Relaxed point defects in SrAuO2 (C2/m)

Each is one defect in a periodic cell, named by the atoms that it adds and removes. Nearby atoms may have rearranged, and its site needn't be the most stable one. Unless it was free, the lattice is the bulk crystal's, which may come from another functional.

One interstitial C atom (Au12CO24Sr12, charge -2), loosely relaxed in r2SCAN:
49
Lattice="3.5463 4.9273 7.2498 -3.5463 4.9273 -7.2498 -7.0854 0 7.2407" pbc="T T T"
Au -3.616 4.949 -5.483
O -5.326 4.913 -2.808
Au -7.093 4.901 -1.77
Au -3.597 4.907 -1.705
O -8.827 4.961 -0.661
O -1.925 4.964 -0.501
Sr -1.801 2.423 -0.063
Sr -1.851 7.432 0.053
Sr -5.64 6.94 0.19
O -5.286 4.564 0.757
Au -7.126 4.742 1.629
O -0.034 2.032 1.814
O -3.464 2.804 1.793
Au -3.551 4.807 1.805
Au -0.005 4.939 1.825
O -3.648 6.826 1.768
O -0.058 7.858 1.768
O -8.888 4.966 2.615
O -1.788 4.919 2.811
Sr -8.755 7.269 3.545
Sr -1.839 2.415 3.633
Sr -8.846 2.677 3.612
Sr -5.369 2.655 3.556
Sr -5.285 7.33 3.665
Sr -1.751 7.348 3.683
O -6.108 5.03 3.977
Au 0.639 4.861 4.795
O -6.977 2.129 5.424
O -3.65 2.874 5.385
Au -3.622 4.91 5.379
Au -7.489 5.007 5.401
O -3.532 6.946 5.43
O 0.046 7.215 5.373
O -7.034 7.942 5.4
O -0.53 2.718 5.834
C -0.633 4.03 5.97
O -1.247 4.486 6.99
Sr -5.363 2.598 7.188
Sr -1.701 7.077 7.175
Sr -5.308 7.377 7.208
O -5.353 4.965 8.004
O 1.645 4.935 8.164
Au -3.542 4.927 8.979
O -3.513 6.933 8.954
O -3.617 2.9 9.092
Au -0.036 4.919 9.317
O -1.867 4.938 10.164
O -4.692 5.201 11.125
Au -3.346 5.039 12.604

One interstitial C atom (Au12CO24Sr12, charge -1, atomic moments summing to 0.9 μB), loosely relaxed in r2SCAN:
49
Lattice="3.5463 4.9273 7.2498 -3.5463 4.9273 -7.2498 -7.0854 0 7.2407" pbc="T T T"
Au -3.543 4.855 -5.555
Sr -1.751 2.637 -3.542
O -5.178 4.893 -3.076
Au -3.414 4.983 -2.078
Au -6.88 4.925 -1.974
O -3.435 2.496 -1.602
O -3.594 7.541 -1.344
O -1.644 5.06 -1.023
O -8.59 4.873 -0.939
Sr -5.285 2.419 0.062
Sr -1.642 2.76 0.055
Sr -1.676 7.315 0.161
O -5.1 5.021 0.564
Au -6.901 4.897 1.415
O 0.137 1.908 1.624
O -3.52 2.985 1.786
Au -3.489 4.998 1.786
Au 0.012 4.976 1.759
O -3.542 7.003 1.934
O -0.069 7.788 1.936
O -8.692 4.66 2.324
O -1.742 4.943 2.811
Sr -1.817 2.357 3.498
Sr -8.559 6.799 3.487
Sr -5.312 2.489 3.651
Sr -1.744 7.316 3.749
Sr -5.282 7.611 3.825
O 0.351 3.362 3.877
O -5.196 4.983 4.269
C 0.299 3.579 5.142
Au -6.914 4.973 5.311
O -7.097 2.114 5.431
O -3.487 2.937 5.406
Au -3.535 4.955 5.476
O -7.268 7.886 5.458
Au 0.406 5.433 5.595
O -3.588 6.966 5.564
O -1.909 4.983 6.63
Sr -5.265 2.353 7.155
Sr -5.316 7.488 7.335
Sr -1.853 2.64 7.445
O -5.316 4.936 8
O 1.687 4.979 8.171
Au -3.625 4.959 9.141
O -3.56 2.942 9.157
Au -0.065 4.965 9.167
O -3.614 6.968 9.153
O -1.851 5 10.142
Au -3.739 5.003 12.704

One interstitial C atom (Au12CO24Sr12, charge +1, atomic moments summing to 0.7 μB), loosely relaxed in r2SCAN:
49
Lattice="3.5463 4.9273 7.2498 -3.5463 4.9273 -7.2498 -7.0854 0 7.2407" pbc="T T T"
Au -2.629 4.272 -5.22
O -5.324 5.01 -2.953
Au -3.543 5.021 -2.013
O -3.546 2.992 -1.941
Au -7.053 4.954 -1.902
O -3.574 7.029 -1.929
O -1.711 5.077 -1.118
O -8.758 4.865 -0.83
Sr -1.884 2.869 -0.139
Sr -5.359 2.53 -0.006
Sr -1.747 7.297 -0.013
O -5.066 4.921 0.615
O -1.893 9.499 1.324
C -0.83 0.347 1.505
Au -6.807 5.201 1.556
O -0.815 1.597 1.67
O -3.567 2.948 1.82
Au -3.454 4.957 1.798
O -3.49 6.975 1.764
O 0.051 7.374 1.816
Au -0.015 4.783 1.862
O -8.576 5.874 2.198
O -1.733 4.942 2.917
Sr -5.275 7.501 3.624
Sr -1.768 7.486 3.555
Sr -5.425 2.605 3.663
Sr -1.919 2.574 3.722
Sr 1.744 6.943 3.737
Sr 1.824 2.711 3.751
O -5.22 5.031 4.259
O 1.656 4.87 4.95
Au -7.041 4.996 5.13
O -3.488 6.967 5.397
O -3.646 2.953 5.517
Au -3.572 4.966 5.459
O -7.043 7.843 5.499
O -7.118 2.005 5.623
Au -0.117 4.972 5.897
O -1.958 4.966 6.699
Sr -5.289 7.188 7.163
Sr -1.748 2.502 7.253
Sr -5.289 2.365 7.353
O -5.377 4.809 8.047
O -3.471 3.049 9.12
Au -3.619 5.02 9.095
O -3.662 7.057 9.087
Au -0.235 5.009 9.271
O -1.972 5.121 10.233
Au -3.516 4.916 12.89

One interstitial C atom (Au12CO24Sr12, charge +3, atomic moments summing to 0.9 μB), loosely relaxed in r2SCAN:
49
Lattice="3.5463 4.9273 7.2498 -3.5463 4.9273 -7.2498 -7.0854 0 7.2407" pbc="T T T"
Au -3.567 4.918 -5.519
O -5.416 4.796 -2.772
Au -7.151 4.916 -1.757
Au -3.637 4.87 -1.777
O -8.843 4.966 -0.682
O -1.915 5.021 -0.747
Sr -1.684 2.561 -0.077
Sr -5.265 2.466 -0.017
Sr -1.837 7.424 0.028
Sr -5.431 6.547 0.366
O -5.394 4.428 1.422
O 0.085 1.995 1.702
Au 0.049 4.873 1.85
O -0.09 7.842 1.78
O -3.385 2.724 1.87
O -3.593 6.723 1.965
Au -3.465 4.709 2.065
Au -7.212 4.809 2.242
O -1.649 4.774 2.945
O -9.065 4.955 2.989
Sr -1.685 2.083 3.389
Sr -5.368 2.394 3.407
Sr -8.825 2.493 3.52
Sr -1.757 7.351 3.561
Sr -5.338 7.596 3.614
O -5.505 5.048 4.518
Au 0.435 5.197 5.151
O -6.934 2.055 5.309
Au -3.72 5.234 5.373
O -3.665 7.201 5.411
O 0.052 7.329 5.394
O -7.114 7.889 5.435
Au -7.236 5.018 5.537
O -2.941 3.22 5.598
O -0.737 2.925 5.784
C -1.738 3.695 5.779
O -1.631 4.992 5.943
Sr -5.34 2.518 7.177
Sr -5.412 7.4 7.267
O 1.836 4.968 7.828
O -5.334 4.91 7.985
Au 0.045 4.875 8.763
O -3.533 2.843 8.942
Au -3.512 4.877 8.877
O -3.519 6.877 8.895
O -1.69 4.927 9.788
Sr -5.218 2.496 10.739
O -4.956 4.951 11.381
Au -3.395 4.967 12.627

One interstitial Al atom (AlAu12O24Sr12, charge +3), loosely relaxed in r2SCAN:
49
Lattice="3.5463 4.9273 7.2498 -3.5463 4.9273 -7.2498 -7.0854 0 7.2407" pbc="T T T"
Au -3.463 4.895 -5.555
Sr -1.791 7.375 -3.627
O -5.531 4.656 -2.682
Au -3.724 5.043 -1.876
O -3.488 3.083 -1.781
Au -7.19 4.898 -1.577
O -1.919 5.263 -0.99
O -8.9 4.987 -0.563
Sr -1.648 2.788 -0.08
Sr -5.33 2.467 0.02
Sr -1.751 7.484 0.077
Sr -5.319 7.133 0.307
O -5.184 4.813 0.992
O 0.118 1.977 1.665
O -3.565 2.745 1.77
O -0.053 7.813 1.844
Au -7.005 4.877 1.916
Au -3.485 4.718 2.039
O -3.469 6.739 2.042
Au 0.003 4.769 2.123
O -8.835 4.921 2.772
Sr -1.915 1.593 3.042
O -1.714 4.402 3.214
Sr -5.306 2.372 3.61
Sr -8.793 2.534 3.579
Sr -1.717 7.269 3.687
Sr -5.35 7.496 3.721
O 1.982 5.015 4.376
O -5.399 4.921 4.474
Al -1.564 3.67 4.888
O -0.509 2.249 5.153
O -3.218 3.029 5.214
O -6.999 2.089 5.434
Au -7.199 5.056 5.366
Au -3.657 5.043 5.452
Au 0.347 5.179 5.48
O -3.661 7.014 5.514
O -7.101 7.918 5.528
O -1.641 4.93 6.213
Sr -5.271 2.561 7.21
Sr -5.364 7.361 7.329
O 1.813 5.052 7.934
O -5.451 4.958 8.209
Au -0.067 4.77 8.707
Au -3.579 4.905 9.021
O -3.518 6.911 9.049
O -3.595 2.892 9.065
O -1.73 4.846 9.826
Au -3.454 4.998 12.75

One interstitial Al atom (AlAu12O24Sr12, charge +1), loosely relaxed in r2SCAN:
49
Lattice="3.5463 4.9273 7.2498 -3.5463 4.9273 -7.2498 -7.0854 0 7.2407" pbc="T T T"
Au -3.587 4.867 -5.55
O -5.242 4.911 -2.623
Au -7.037 4.897 -1.654
Au -3.448 4.869 -1.689
O -1.64 4.87 -0.769
O -8.788 4.839 -0.639
Sr -1.765 2.364 -0.083
Sr -1.732 7.399 -0.079
Sr -5.528 2.961 0.219
O -5.255 5.189 0.992
O -0.03 1.953 1.724
O -0.022 7.779 1.736
O -3.545 2.979 1.784
Au -7.099 5.009 1.845
O -3.363 6.992 1.813
Au -3.451 4.991 1.9
Au 0.023 4.866 2.005
O -8.925 4.852 2.705
O -1.724 4.895 3.003
Sr -1.776 2.352 3.547
Sr -8.661 2.547 3.493
Sr -8.697 7.148 3.547
Sr -5.244 7.365 3.537
Sr -5.263 2.313 3.617
Sr -1.734 7.46 3.618
O -5.414 4.846 4.111
Al 0.59 4.753 4.521
O 0.382 6.489 5.006
O 0.104 3.163 5.076
Au -7.078 4.846 5.278
O -6.976 1.907 5.435
O -3.62 2.804 5.353
Au -3.823 4.818 5.387
O -3.646 6.842 5.38
O -6.955 7.734 5.425
Au -0.99 5.589 6.165
O -2.543 4.716 6.903
Sr -1.727 2.437 7.143
Sr -5.312 7.216 7.212
Sr -5.287 2.435 7.25
O 1.748 4.881 7.922
O -5.361 4.848 8.188
O -3.477 2.854 9.03
Au 0.004 4.905 8.969
O -3.499 6.908 9.047
Au -3.512 4.874 9.107
O -1.695 4.869 10.054
O -4.829 4.747 11.358
Au -3.33 4.819 12.674

One interstitial Al atom (AlAu12O24Sr12, charge +2, atomic moments summing to 0.9 μB), loosely relaxed in r2SCAN:
49
Lattice="3.5463 4.9273 7.2498 -3.5463 4.9273 -7.2498 -7.0854 0 7.2407" pbc="T T T"
Au -3.471 4.899 -5.534
O -5.548 4.696 -2.666
O -3.507 3.093 -1.78
Au -3.755 5.063 -1.837
Au -7.183 4.912 -1.513
O -1.978 5.255 -0.872
O -8.898 4.981 -0.478
Sr -1.666 2.733 -0.087
Sr -1.76 7.527 0.088
Sr -5.293 7.183 0.307
O -5.092 4.791 0.849
O 0.119 1.984 1.662
O -3.533 2.752 1.749
Au -6.94 4.851 1.741
O -0.056 7.815 1.864
Au -3.47 4.726 2.015
O -3.46 6.744 2.016
Au -0.009 4.783 2.165
O -8.762 4.919 2.648
Sr -1.888 1.669 3.1
O -1.73 4.474 3.282
Sr -5.289 2.39 3.607
Sr 1.743 2.445 3.6
Sr -8.792 2.566 3.578
Sr -1.755 7.278 3.726
Sr -5.375 7.44 3.727
O -5.813 4.882 4.051
Al -1.634 3.779 4.991
O -0.552 2.283 5.198
Au -7.406 5.041 5.236
O -3.263 3.055 5.257
O -6.95 2.086 5.442
Au -3.855 5.066 5.398
Au 0.593 5.07 5.385
O -3.699 7.059 5.496
O -7.077 7.909 5.549
O -1.198 4.854 6.337
Sr -5.246 2.574 7.204
Sr -1.756 7.228 7.243
Sr -5.352 7.345 7.332
O 1.757 5.046 8.081
O -5.477 4.943 8.214
Au -0.084 4.747 8.935
Au -3.598 4.898 9.039
O -3.605 2.882 9.082
O -3.516 6.909 9.056
O -1.803 4.839 9.958
O -4.901 5.021 11.449
Au -3.373 4.993 12.735

One interstitial N atom (Au12NO24Sr12, charge -3), loosely relaxed in r2SCAN:
49
Lattice="3.5463 4.9273 7.2498 -3.5463 4.9273 -7.2498 -7.0854 0 7.2407" pbc="T T T"
Au -3.619 4.929 -5.457
O -5.147 4.833 -3.133
O -3.183 7.164 -2.197
Au -3.489 4.751 -1.875
Au -6.668 4.93 -1.807
O -1.793 4.833 -0.729
O -8.008 5.078 -0.342
Sr -1.852 7.373 -0.111
Sr -1.829 2.417 -0.045
Sr -5.36 2.562 -0.012
Sr -5.558 7.082 0.126
O -5.437 4.8 1.174
Au 0.063 4.961 1.573
O -0.049 2.016 1.736
O -3.528 2.865 1.84
O -0.06 7.843 1.808
Au -3.549 4.874 1.88
O -3.606 6.885 1.86
Au -7.221 4.914 2.173
O -1.682 4.9 2.647
O -9.068 4.947 2.99
Sr -5.376 2.556 3.603
Sr -1.786 7.309 3.581
Sr -1.727 2.472 3.655
Sr 1.68 7.23 3.651
Sr -5.315 7.509 3.66
O 1.095 4.897 4.061
O -5.364 5.029 4.401
O -7.135 2.063 5.383
O -3.705 2.973 5.421
O -0.139 7.07 5.449
O -7.049 7.85 5.405
Au -7.126 4.947 5.463
Au -3.648 4.991 5.484
Au -0.329 4.978 5.478
O -3.616 7.017 5.451
N -0.483 3.018 5.808
O -2.01 5.011 6.694
Sr -5.394 2.399 7.15
Sr -5.333 7.68 7.237
O -5.215 5.014 7.882
O 1.731 4.887 7.968
O -3.503 3.018 8.988
Au -0.016 4.93 9.005
Au -3.529 5.026 9.012
O -3.586 7.031 9.032
O -1.756 5.029 10.053
Sr -5.209 2.673 10.661
Au -3.533 4.955 12.649

One interstitial N atom (Au12NO24Sr12, charge -1), loosely relaxed in r2SCAN:
49
Lattice="3.5463 4.9273 7.2498 -3.5463 4.9273 -7.2498 -7.0854 0 7.2407" pbc="T T T"
Au -3.503 4.984 -5.435
N -5.033 5.08 -2.842
O -5.88 4.164 -2.248
O -3.356 2.978 -1.826
Au -3.312 5.024 -1.809
O -3.367 7.056 -1.834
Au -7.543 4.788 -1.4
O -1.474 5.01 -0.676
O -9.278 5.093 -0.521
Sr -5.274 2.567 -0.179
Sr -5.25 7.339 -0.108
Sr -1.715 2.55 -0.012
Sr -1.709 7.459 -0.031
O -5.278 4.95 0.76
O 0.067 2.073 1.791
O -3.517 2.943 1.757
Au -7.047 4.965 1.767
Au -3.505 4.953 1.751
Au 0.063 4.956 1.809
O -3.497 6.968 1.76
O 0.068 7.889 1.77
O -1.736 4.945 2.756
O -8.79 4.994 2.795
Sr -5.255 2.436 3.539
Sr -1.651 7.358 3.536
Sr -1.68 2.526 3.58
Sr -8.795 2.571 3.571
Sr -5.238 7.403 3.579
O 1.738 5.005 4.222
O -5.222 4.877 4.304
Au -0.004 4.977 5.286
O -7.117 2.105 5.359
O -3.48 2.809 5.354
Au -3.485 4.847 5.359
Au -6.895 4.965 5.446
O -3.545 6.833 5.384
O -7.093 7.93 5.377
O -1.717 4.898 6.378
Sr -5.298 2.594 7.205
Sr -5.328 7.303 7.228
O 1.824 4.994 8.007
O -5.232 4.952 8.072
O -3.444 2.935 8.994
Au -3.439 4.949 9.029
Au 0.078 4.964 9.019
O -3.456 6.962 8.99
O -1.667 4.925 10.049
Sr -5.235 2.512 10.813
Au -3.679 5.022 12.648

One interstitial N atom (Au12NO24Sr12, charge -2, atomic moments summing to 0.8 μB), loosely relaxed in r2SCAN:
49
Lattice="3.5463 4.9273 7.2498 -3.5463 4.9273 -7.2498 -7.0854 0 7.2407" pbc="T T T"
Au -3.607 4.953 -5.317
N -5.054 5.201 -2.776
O -5.884 4.225 -2.405
O -3.395 2.988 -1.819
Au -3.33 5.019 -1.79
O -3.389 7.048 -1.781
Au -7.569 4.794 -1.483
O -1.651 4.988 -0.559
O -9.235 5.021 -0.463
Sr -1.732 2.395 0.006
Sr -1.723 7.587 0.013
O -5.144 4.978 0.517
Au 0.099 4.938 1.742
Au -3.466 4.956 1.67
O 0.025 2.069 1.841
O -3.505 2.943 1.75
Au -6.69 4.972 1.828
O -3.468 6.973 1.785
O 0.03 7.837 1.845
O -1.726 4.925 2.69
O -8.104 4.996 3.199
Sr -5.27 2.494 3.563
Sr -8.764 2.693 3.579
Sr -1.652 2.654 3.572
Sr -1.621 7.188 3.559
Sr -8.772 7.3 3.573
Sr -5.27 7.354 3.599
O 1.926 4.99 4.099
O -5.315 4.88 4.514
Au 0.125 4.97 5.061
O -7.074 2.07 5.372
O -3.476 2.828 5.382
Au -3.49 4.868 5.361
O -3.531 6.867 5.385
O -7.069 7.9 5.385
Au -6.994 4.954 5.665
O -1.624 4.927 6.14
Sr -1.718 7.427 7.102
Sr -1.684 2.545 7.188
Sr -5.326 2.553 7.259
Sr -5.358 7.33 7.284
O 1.119 4.991 7.434
O -5.189 4.95 8.005
Au -0.262 4.973 8.852
O -3.477 2.941 9.014
O -3.478 6.975 8.996
Au -3.473 4.956 9.068
O -1.773 4.935 10.21
Au -3.623 4.989 12.657

One interstitial P atom (Au12O24PSr12, charge -1), loosely relaxed in r2SCAN:
49
Lattice="3.5463 4.9273 7.2498 -3.5463 4.9273 -7.2498 -7.0854 0 7.2407" pbc="T T T"
Au -3.613 4.555 -5.233
O -5.551 4.934 -2.789
P -4.188 5.705 -2.631
O -3.479 2.537 -1.886
Au -7.286 5.04 -1.667
Au -2.501 4.825 -1.595
O -8.997 4.982 -0.624
O -0.935 4.372 -0.35
Sr -5.26 2.567 -0.172
Sr -1.886 2.093 -0.125
Sr -1.757 7.473 -0.022
O -5.153 5.093 0.337
Au -3.512 5.083 1.511
O -3.566 3.053 1.589
Au -6.72 4.984 1.624
O 0.055 7.518 1.589
O -3.556 7.075 1.676
Au 0.045 4.869 1.918
O -1.839 5.159 2.679
O -8.15 4.857 2.966
O -0.359 1.365 3.121
Sr -5.457 2.635 3.492
Sr -2.129 3.026 3.535
Sr -8.682 7.238 3.61
Sr -1.686 7.4 3.585
Sr -5.242 7.545 3.57
O -5.178 5.145 4.161
O 1.894 4.809 4.252
Au 0.052 4.869 5.188
Au -3.525 5.094 5.318
O -3.463 7.103 5.292
O -7.11 1.951 5.367
O -0.847 2.097 5.378
O -3.743 3.085 5.424
O -7.043 7.787 5.402
Au -6.653 4.876 5.505
O -1.737 5.01 6.265
Sr -5.4 2.569 7.155
Sr -5.253 7.397 7.198
Sr -1.89 2.757 7.351
O 1.173 4.781 7.681
O -5.304 4.906 8.1
Au -0.293 5.008 8.988
O -3.538 6.968 8.966
O -3.623 2.954 9.109
Au -3.579 4.976 9.112
O -1.878 5.08 10.243
Sr -5.3 7.395 10.79
Au -3.552 4.877 12.67

One interstitial P atom (Au12O24PSr12, charge +1), loosely relaxed in r2SCAN:
49
Lattice="3.5463 4.9273 7.2498 -3.5463 4.9273 -7.2498 -7.0854 0 7.2407" pbc="T T T"
Au -3.49 4.698 -5.276
O -5.406 4.912 -2.761
P -4.094 5.75 -2.603
O -3.494 2.554 -1.963
Au -7.228 5.054 -1.797
Au -2.401 4.817 -1.624
O -8.938 4.978 -0.769
O -0.809 4.231 -0.48
Sr -1.936 2.087 -0.156
Sr -5.284 2.687 -0.222
Sr -1.819 7.536 -0.071
O -5.35 5.113 0.546
Au -3.575 5.107 1.516
O 0.086 7.695 1.533
O -3.588 3.076 1.568
Au -7.056 4.925 1.618
O -3.595 7.106 1.62
Au 0.023 4.97 1.776
O -1.822 5.201 2.571
O -8.712 4.704 2.749
O -0.297 1.439 3.13
Sr -5.415 2.549 3.452
Sr -2.12 3.07 3.511
Sr -1.714 7.431 3.541
Sr -8.678 7.348 3.614
Sr -5.25 7.518 3.55
O -5.085 5.099 4.038
O 1.701 4.707 4.538
O -7.151 1.887 5.346
Au -6.594 4.819 5.339
Au -3.52 5.091 5.332
O -3.461 7.094 5.254
O -0.783 2.144 5.384
O -3.721 3.085 5.422
O -7.05 7.734 5.42
Au -0.078 4.888 5.545
O -1.868 5.072 6.526
Sr -5.439 2.575 7.103
Sr -5.22 7.383 7.137
Sr -1.965 2.706 7.343
O -5.293 4.944 8.045
O 1.779 4.83 8.342
O -3.499 6.963 8.928
O -3.654 2.958 9.101
Au -3.558 4.974 9.051
Au -0.026 4.997 9.25
O -1.836 5.026 10.134
Sr -5.344 7.119 10.786
Au -3.569 4.827 12.682

One interstitial P atom (Au12O24PSr12, charge +3), loosely relaxed in r2SCAN:
49
Lattice="3.5463 4.9273 7.2498 -3.5463 4.9273 -7.2498 -7.0854 0 7.2407" pbc="T T T"
P -4.446 5.262 -4.958
O -4.981 5 -3.47
Au -7.018 4.981 -2.351
Au -3.404 4.986 -2.029
O -3.516 6.987 -1.952
O -3.505 2.971 -1.938
O -8.581 4.889 -1.058
O -1.823 4.988 -0.84
Sr -1.741 7.413 -0.067
Sr -5.349 2.511 0.009
Sr -1.836 2.643 -0.036
O -5.014 4.916 0.489
Au -6.725 5.144 1.446
Au 0.044 4.861 1.671
Au -3.427 4.955 1.706
O -3.46 6.976 1.714
O -3.524 2.939 1.836
O 0.055 7.477 1.823
Au -9.574 4.262 2.019
O -0.574 1.794 2.054
O -8.424 5.825 2.194
O -1.666 4.974 2.736
Sr -5.451 2.683 3.65
Sr -1.779 7.227 3.604
Sr -5.324 7.431 3.558
Sr -1.904 2.894 3.847
Sr 1.746 6.864 3.803
O -5.367 5.06 4.437
O 1.71 4.809 5.038
Au -7.158 4.965 5.371
O -3.495 6.992 5.399
O -6.997 7.837 5.402
O -3.674 2.961 5.539
Au -3.623 4.983 5.484
O -7.075 1.978 5.613
Au -0.095 4.969 5.898
O -1.949 4.969 6.641
Sr -5.296 7.209 7.057
Sr -5.255 2.359 7.32
Sr -1.733 2.525 7.256
O -5.323 4.851 7.883
O 1.615 4.708 8.539
Au -3.665 5.085 9.038
O -3.491 3.117 9.054
O -3.755 7.148 9.084
Au -0.33 4.996 9.282
O -2.064 5.178 10.221
Sr -5.286 2.757 10.903
Au -3.428 4.9 12.85

One interstitial P atom (Au12O24PSr12, charge +5), loosely relaxed in r2SCAN:
49
Lattice="3.5463 4.9273 7.2498 -3.5463 4.9273 -7.2498 -7.0854 0 7.2407" pbc="T T T"
O -5.59 4.955 -2.374
Au -3.612 4.901 -1.867
O -3.588 2.896 -1.817
O -3.49 6.923 -1.79
O -1.681 4.732 -1.321
Au -7.193 4.997 -1.148
O -9.133 4.99 -0.072
Sr -1.719 6.762 -0.062
Sr -5.277 2.506 -0.001
Sr -1.764 2.726 0.029
O -4.686 4.952 0.784
Au -1.595 9.518 0.912
P -9.591 5.109 1.473
O 0.384 1.543 1.712
Au -6.466 4.959 1.668
O 0.119 8.795 1.8
O -3.281 6.944 1.926
O -3.327 2.917 1.992
Au -3.205 4.927 2.085
Au 0.179 4.984 2.068
O -8.385 4.918 2.416
O -1.253 4.879 3.451
Sr -5.281 2.448 3.619
Sr -5.285 7.439 3.584
Sr -1.758 2.241 3.717
Sr -8.75 7.459 3.719
Sr -1.816 7.654 3.709
Sr -8.757 2.562 3.762
O -5.206 4.962 4.152
O 1.713 4.984 4.47
Au -6.98 4.94 5.034
Au -3.556 4.964 5.304
Au -0.193 5.003 5.323
O -3.493 2.938 5.358
O -3.539 6.991 5.361
O -7.125 2.019 5.582
O -7.16 7.873 5.626
O -1.884 4.965 6.352
Sr -5.244 2.825 7.106
Sr -5.224 7.247 7.134
O 0.449 5.477 7.202
Sr -1.699 2.515 7.265
O -5.375 5.034 8.054
Au -0.704 5.048 8.881
O -3.618 2.956 9.071
O -3.631 7.008 9.119
Au -3.667 4.983 9.173
O -2.016 4.928 10.363
Au -3.717 4.956 12.898

One interstitial P atom (Au12O24PSr12, charge -2, atomic moments summing to 0.9 μB), loosely relaxed in r2SCAN:
49
Lattice="3.5463 4.9273 7.2498 -3.5463 4.9273 -7.2498 -7.0854 0 7.2407" pbc="T T T"
Au -3.621 4.865 -5.478
O -5.329 5.005 -2.687
O -3.494 6.966 -1.859
O -3.546 2.934 -1.815
Au -3.538 4.953 -1.792
Au -7.187 4.894 -1.684
O -1.756 4.956 -0.913
O -8.983 4.811 -0.605
Sr -5.341 2.597 -0.035
Sr -1.623 2.727 0.019
Sr -5.338 7.242 -0.046
Sr -1.719 7.208 0.008
O -6.05 4.94 0.184
Au -7.474 4.866 1.608
O -3.51 2.896 1.726
O -3.546 6.956 1.71
O -0.002 1.946 1.787
Au -3.479 4.923 1.776
O -0.034 7.767 1.754
Au -0.259 4.968 2.214
O -9.038 4.83 2.894
Sr -1.838 2.24 3.533
Sr -5.39 2.443 3.497
Sr -8.823 7.33 3.521
Sr -5.346 7.316 3.511
Sr 1.718 7.294 3.586
Sr -1.922 7.756 3.558
O -5.627 4.883 3.952
O -1.053 5.644 4.013
Au -7.249 4.902 5.084
Au -3.673 4.86 5.131
P -1.39 4.641 5.199
O -3.679 2.805 5.287
O -3.593 6.903 5.317
O -7.037 1.936 5.39
O -7.012 7.748 5.394
Au 0.968 4.906 5.79
O -1.043 5.172 6.671
Sr -5.325 2.519 7.192
Sr -5.375 6.993 7.187
O -6.467 4.618 7.737
O 1.668 4.934 8.009
O -3.481 2.856 8.943
Au -3.46 4.88 8.869
O -3.565 6.904 8.937
Au 0.115 4.954 9.338
O -1.167 4.886 10.881
O -4.99 4.828 11.317
Au -3.392 4.837 12.595

One interstitial P atom (Au12O24PSr12, atomic moments summing to 0.8 μB), loosely relaxed in r2SCAN:
49
Lattice="3.5463 4.9273 7.2498 -3.5463 4.9273 -7.2498 -7.0854 0 7.2407" pbc="T T T"
Au -2.983 4.61 -4.968
Sr -1.733 7.292 -3.515
O -5.359 5.04 -2.713
O -3.562 3.035 -1.871
Au -3.57 5.064 -1.827
O -3.612 7.067 -1.79
Au -7.115 4.966 -1.711
O -1.772 5.199 -0.842
O -8.892 4.894 -0.742
Sr -1.836 2.879 -0.189
Sr -1.782 7.507 -0.003
O -5.172 5.027 0.562
P -1.416 0.461 1.606
Au -3.516 5.04 1.729
O -0.83 1.928 1.801
O -3.608 3.032 1.761
Au -6.744 4.892 1.8
Au -0.008 4.871 1.816
O -3.536 7.071 1.766
O -0.002 7.376 1.798
O -1.793 5.02 2.812
O -8.21 4.71 3.145
Sr -5.404 2.557 3.626
Sr -5.306 7.388 3.638
Sr -1.76 7.452 3.631
Sr -1.907 2.752 3.814
O 1.8 4.793 4.37
O -5.298 4.966 4.505
Au 0.007 4.943 5.333
O -7.089 1.999 5.421
O -3.511 6.974 5.414
O -7.07 7.816 5.412
Au -7.037 5.017 5.527
Au -3.548 4.974 5.49
O -3.667 2.964 5.568
O -1.722 4.968 6.405
Sr -5.318 7.332 7.233
Sr -1.758 7.386 7.238
Sr -5.383 2.392 7.266
Sr -1.799 2.576 7.311
O 1.823 5.18 7.345
O -5.343 4.827 8.024
O -3.57 6.873 9.019
O -3.648 2.846 9.112
Au -3.608 4.863 9.07
Au 0.024 5.076 9.613
O -1.929 4.906 10.191
Sr -5.285 7.128 10.876
Au -3.51 4.896 12.651

One interstitial P atom (Au12O24PSr12, charge +2, atomic moments summing to 0.9 μB), loosely relaxed in r2SCAN:
49
Lattice="3.5463 4.9273 7.2498 -3.5463 4.9273 -7.2498 -7.0854 0 7.2407" pbc="T T T"
Au -3.458 4.903 -5.597
Sr -1.828 7.228 -3.639
O -5.364 4.738 -2.516
Au -3.589 4.986 -1.567
Au -7.108 4.9 -1.5
O -8.859 4.989 -0.514
O -1.893 5.075 -0.472
Sr -1.744 2.583 -0.052
Sr -1.715 7.464 0.098
Sr -5.257 7.154 0.185
O -5.061 4.778 0.841
O 0.088 1.995 1.655
Au -6.919 4.87 1.655
O -3.473 2.773 1.861
O -0.01 7.832 1.862
O -3.519 6.78 2.029
Au -3.51 4.764 2.07
Au 0.034 4.848 2.258
O -8.736 4.98 2.54
Sr -1.793 1.61 3.209
O -1.796 4.67 3.429
Sr -5.258 2.295 3.603
Sr -8.652 2.805 3.587
Sr -5.414 7.488 3.661
Sr -1.729 7.405 3.765
O -5.856 4.856 4.273
O -3.016 2.954 4.908
P -1.826 3.958 4.89
O -0.559 3.108 5.045
Au 0.804 5.574 5.027
O -6.927 1.927 5.357
Au -4.195 5.212 5.361
Au -7.407 4.968 5.533
O -3.649 7.312 5.486
O -0.138 7.229 5.637
O -6.982 7.744 5.616
O -2.06 4.955 6.044
Sr -5.34 2.56 7.215
Sr -1.794 7.241 7.319
Sr -5.308 7.375 7.384
O 1.797 4.986 7.98
O -5.482 4.926 8.227
Au -0.044 4.775 8.79
O -3.575 2.853 8.968
Au -3.6 4.873 9.015
O -3.545 6.88 9.145
O -1.745 4.834 9.832
O -4.799 4.543 11.407
Au -3.336 4.826 12.713
